Relaxed crystal structures

Zr8N7 (C2/m), relaxed in PBEsol:
{"group": "C2/m", "cell": {"a": 11.169, "b": 6.448, "c": 5.575, "beta": 109.67}, "sites": [["Zr", "4i", 0.1247, 0, 0.749], ["Zr", "4i", 0.3719, 0, 0.2588], ["Zr", "8j", 0.1276, 0.2433, 0.2569], ["N", "2a", 0, 0, 0], ["N", "4e", 0.25, 0.25, 0], ["N", "4h", 0, 0.2501, 0.5], ["N", "4i", 0.2495, 0, 0.4994]]}

Zr8C3N4 (I4/mmm), relaxed in r2SCAN:
{"group": "I4/mmm", "cell": {"a": 6.56, "c": 9.286}, "sites": [["Zr", "4d", 0, 0.5, 0.25], ["Zr", "4e", 0, 0, 0.2429], ["Zr", "8h", 0.2441, 0.2441, 0], ["C", "2a", 0, 0, 0], ["C", "4c", 0, 0.5, 0], ["N", "8f", 0.25, 0.25, 0.25]]}
